Relaxed structures from a DFT study of Si on Co's site paired with one Co vacancy in CoSi2 (Fm-3m)

They can include metastable forms and reference structures, such as a clean host or a free molecule. Learned potentials proposed many of the starting structures, and made any amorphous part.

A periodic cell (Co30Si65), relaxed in r2SCAN:
95
Lattice="0 10.6311 0 0 0 10.6311 10.6311 0 0" pbc="T T T"
Co 2.648 7.963 -0.001
Co 7.969 7.971 -0.001
Si 5.292 10.607 -0.001
Si 1.325 1.33 1.342
Si 9.34 1.353 1.33
Si 6.788 1.473 1.266
Si 1.335 3.991 1.336
Si 3.974 4.009 1.324
Si 6.67 4.024 1.33
Si 9.274 3.958 1.325
Si 1.307 6.622 1.322
Si 3.994 6.616 1.323
Si 6.646 6.639 1.342
Si 9.307 6.65 1.336
Si 1.301 9.309 1.323
Si 9.325 9.289 1.324
Si 3.901 1.4 1.4
Si 3.889 9.204 1.42
Si 6.717 9.216 1.4
Co 7.956 0.046 2.583
Co 5.362 2.64 2.583
Co 10.616 2.664 2.649
Co 7.98 5.3 2.649
Co 2.666 0.001 2.655
Co 2.661 5.313 2.656
Co 5.317 7.981 2.655
Co 10.629 7.976 2.656
Si 1.326 1.337 3.988
Si 4.007 1.34 3.987
Si 6.649 1.333 3.994
Si 9.302 1.323 3.992
Si 1.332 3.984 3.986
Si 4.008 3.974 3.965
Si 6.639 3.985 3.992
Si 9.312 3.996 4.003
Si 1.333 6.648 3.985
Si 3.987 6.643 3.989
Si 6.653 6.641 3.988
Si 9.3 6.647 3.986
Si 1.327 9.302 3.99
Si 3.989 9.304 4.012
Si 6.656 9.322 3.987
Si 9.291 9.323 3.965
Co 5.329 0.013 5.315
Co 10.623 0 5.315
Co 2.678 2.66 5.314
Co 7.973 2.657 5.314
Co 0.007 5.322 5.315
Co 5.316 5.307 5.314
Co 2.66 7.975 5.314
Co 7.976 7.993 5.314
Si 1.326 1.337 6.641
Si 4.006 1.34 6.641
Si 6.649 1.333 6.635
Si 9.302 1.323 6.637
Si 1.332 3.984 6.643
Si 6.639 3.985 6.636
Si 9.312 3.996 6.626
Si 1.333 6.649 6.644
Si 3.987 6.643 6.639
Si 6.653 6.641 6.641
Si 9.3 6.647 6.643
Si 1.327 9.302 6.639
Si 3.989 9.304 6.617
Si 6.656 9.322 6.641
Si 4.008 3.975 6.664
Si 9.291 9.323 6.664
Co 2.666 0.001 7.974
Co 7.956 0.046 8.046
Co 5.362 2.64 8.045
Co 10.617 2.664 7.979
Co 2.661 5.314 7.973
Co 7.98 5.3 7.979
Co 5.317 7.981 7.974
Co 10.629 7.976 7.973
Si 3.901 1.4 9.229
Si 3.889 9.203 9.209
Si 6.717 9.216 9.229
Si 1.325 1.33 9.287
Si 9.341 1.354 9.299
Si 1.335 3.991 9.293
Si 3.974 4.009 9.304
Si 6.669 4.024 9.299
Si 9.274 3.958 9.304
Si 1.307 6.622 9.307
Si 3.994 6.616 9.306
Si 6.646 6.639 9.286
Si 9.307 6.65 9.293
Si 1.301 9.309 9.306
Si 9.325 9.289 9.305
Si 6.788 1.472 9.363
Co 10.608 0.036 10.63
Co 2.657 2.652 10.63
Co 5.352 5.292 10.63
Co 10.584 5.267 10.63

A periodic cell (Co30Si65), relaxed in r2SCAN:
95
Lattice="0 10.6311 0 0 0 10.6311 10.6311 0 0" pbc="T T T"
Si 5.472 0.156 0.217
Si 7.818 2.502 0.216
Si 1.329 1.329 1.325
Si 1.349 3.992 1.327
Si 3.986 3.988 1.324
Si 1.329 6.644 1.323
Si 3.982 6.625 1.327
Si 6.645 6.644 1.325
Si 9.308 6.664 1.327
Si 1.31 9.297 1.327
Si 9.304 9.301 1.324
Si 9.397 1.237 1.426
Si 3.893 1.421 1.426
Si 6.553 4.081 1.426
Si 9.383 4.067 1.404
Si 3.907 9.222 1.404
Si 6.737 9.208 1.426
Co 7.94 0.033 2.652
Co 5.349 2.625 2.652
Co 0.003 2.667 2.65
Co 2.671 5.303 2.653
Co 7.983 5.318 2.651
Co 5.307 7.971 2.65
Co 10.619 7.986 2.653
Co 2.656 10.622 2.65
Si 1.329 1.329 3.99
Si 3.994 1.316 4.003
Si 6.645 1.329 4.02
Si 9.296 1.342 4.003
Si 1.336 3.988 3.987
Si 4.01 3.964 3.971
Si 6.658 3.98 4.003
Si 9.308 3.992 4.013
Si 1.329 6.644 3.974
Si 3.986 6.638 3.987
Si 6.645 6.644 3.99
Si 9.304 6.651 3.987
Si 1.323 9.301 3.987
Si 3.982 9.296 4.013
Si 6.632 9.309 4.003
Si 9.28 9.325 3.971
Co 10.627 0.001 5.31
Co 2.663 2.656 5.31
Co 7.985 2.669 5.342
Co 0.005 5.32 5.312
Co 5.317 5.311 5.31
Co 2.654 7.969 5.312
Co 7.972 7.978 5.31
Co 5.305 10.62 5.342
Si 1.329 1.329 6.647
Si 3.982 1.337 6.629
Si 6.645 1.329 6.602
Si 9.308 1.321 6.629
Si 1.326 3.981 6.643
Si 3.988 3.986 6.64
Si 6.637 3.992 6.629
Si 9.316 4 6.638
Si 1.329 6.644 6.636
Si 3.993 6.648 6.643
Si 6.645 6.644 6.647
Si 9.297 6.641 6.643
Si 1.333 9.308 6.643
Si 3.974 9.289 6.638
Si 6.653 9.297 6.629
Si 9.302 9.303 6.64
Co 7.966 0.008 7.995
Co 5.324 2.65 7.995
Co 10.61 2.66 7.991
Co 2.655 5.319 7.962
Co 7.977 5.293 7.991
Co 0.004 7.97 7.962
Co 5.313 7.995 7.991
Co 2.68 10.628 7.991
Si 6.645 1.329 9.181
Si 9.383 1.262 9.235
Si 3.908 1.396 9.235
Si 6.578 4.066 9.235
Si 6.712 9.222 9.235
Si 1.329 1.329 9.292
Si 1.338 3.994 9.292
Si 3.96 4.014 9.296
Si 9.303 3.987 9.303
Si 1.329 6.644 9.305
Si 3.98 6.636 9.292
Si 6.645 6.644 9.292
Si 9.31 6.653 9.292
Si 1.321 9.295 9.292
Si 3.987 9.302 9.303
Si 9.33 9.274 9.296
Co 0.003 0.007 10.62
Co 2.656 2.651 10.62
Co 5.323 5.318 10.62
Co 10.615 5.299 10.623
Co 2.675 7.99 10.623
Co 7.967 7.971 10.62

A periodic cell (Co30Si65), relaxed in r2SCAN:
95
Lattice="0 10.6311 0 0 0 10.6311 10.6311 0 0" pbc="T T T"
Co 2.681 2.641 0.008
Co 5.333 5.292 0.008
Si 5.36 0.003 0.076
Co 10.569 0.03 0.057
Si 7.971 2.614 0.076
Co 7.943 8.036 0.057
Si 1.334 1.331 1.327
Co 6.713 1.262 1.338
Si 1.331 3.972 1.335
Si 3.961 4.013 1.347
Si 1.325 6.649 1.331
Si 4.002 6.643 1.335
Si 6.642 6.639 1.327
Si 9.305 6.642 1.328
Si 9.366 9.239 1.341
Si 1.331 9.299 1.328
Si 3.976 1.42 1.425
Si 6.554 3.997 1.425
Si 9.382 4.071 1.388
Si 3.903 9.223 1.388
Si 9.1 1.085 1.55
Si 6.89 9.505 1.551
Co 2.675 0.005 2.647
Co 10.565 2.597 2.62
Co 7.969 5.298 2.647
Co 5.378 8.04 2.619
Co 5.274 2.699 2.716
Co 2.645 5.329 2.662
Co 10.629 7.976 2.673
Si 6.69 1.284 3.8
Si 1.333 1.329 3.986
Si 3.967 1.347 4.019
Si 9.315 1.307 4.022
Si 1.309 3.961 3.963
Si 3.971 4.003 4.009
Si 6.626 4.006 4.019
Si 9.302 3.984 3.995
Si 1.326 6.647 3.996
Si 6.645 6.641 3.986
Si 9.305 6.625 3.989
Si 4.014 6.665 3.962
Si 1.348 9.3 3.989
Si 3.99 9.303 3.995
Si 6.668 9.29 4.022
Si 9.302 9.303 3.974
Co 5.364 0.014 5.265
Co 7.96 2.61 5.265
Co 2.633 2.658 5.33
Co 5.315 5.341 5.33
Co 10.628 5.3 5.306
Co 2.674 7.977 5.306
Co 7.99 7.988 5.306
Co 10.616 10.615 5.306
Si 1.319 1.313 6.642
Si 3.996 1.323 6.616
Si 6.641 1.333 6.61
Si 9.302 1.328 6.641
Si 1.324 3.996 6.649
Si 3.991 3.982 6.641
Si 6.651 3.978 6.616
Si 9.288 3.969 6.608
Si 1.328 6.646 6.638
Si 3.978 6.65 6.649
Si 9.31 6.645 6.639
Si 6.661 6.655 6.642
Si 1.329 9.295 6.639
Si 4.005 9.317 6.607
Si 6.646 9.302 6.641
Si 9.307 9.298 6.665
Co 7.961 0.012 7.999
Co 5.329 2.645 7.995
Co 10.628 2.663 7.971
Co 2.659 5.314 7.966
Co 7.983 5.311 7.979
Co 5.31 7.977 7.971
Co 10.629 7.976 7.984
Co 2.663 10.621 7.979
Si 6.645 1.329 9.223
Si 9.385 1.28 9.226
Si 3.914 1.38 9.235
Si 6.594 4.06 9.235
Si 9.38 4.057 9.231
Si 3.916 9.224 9.231
Si 6.693 9.22 9.226
Si 1.318 1.323 9.317
Si 1.356 3.983 9.302
Si 3.97 4.004 9.296
Si 1.333 6.64 9.295
Si 3.99 6.617 9.302
Si 6.651 6.656 9.317
Si 9.285 6.682 9.322
Si 1.291 9.319 9.322
Si 9.315 9.289 9.3
Co 0.001 5.318 10.621
Co 2.656 7.973 10.621
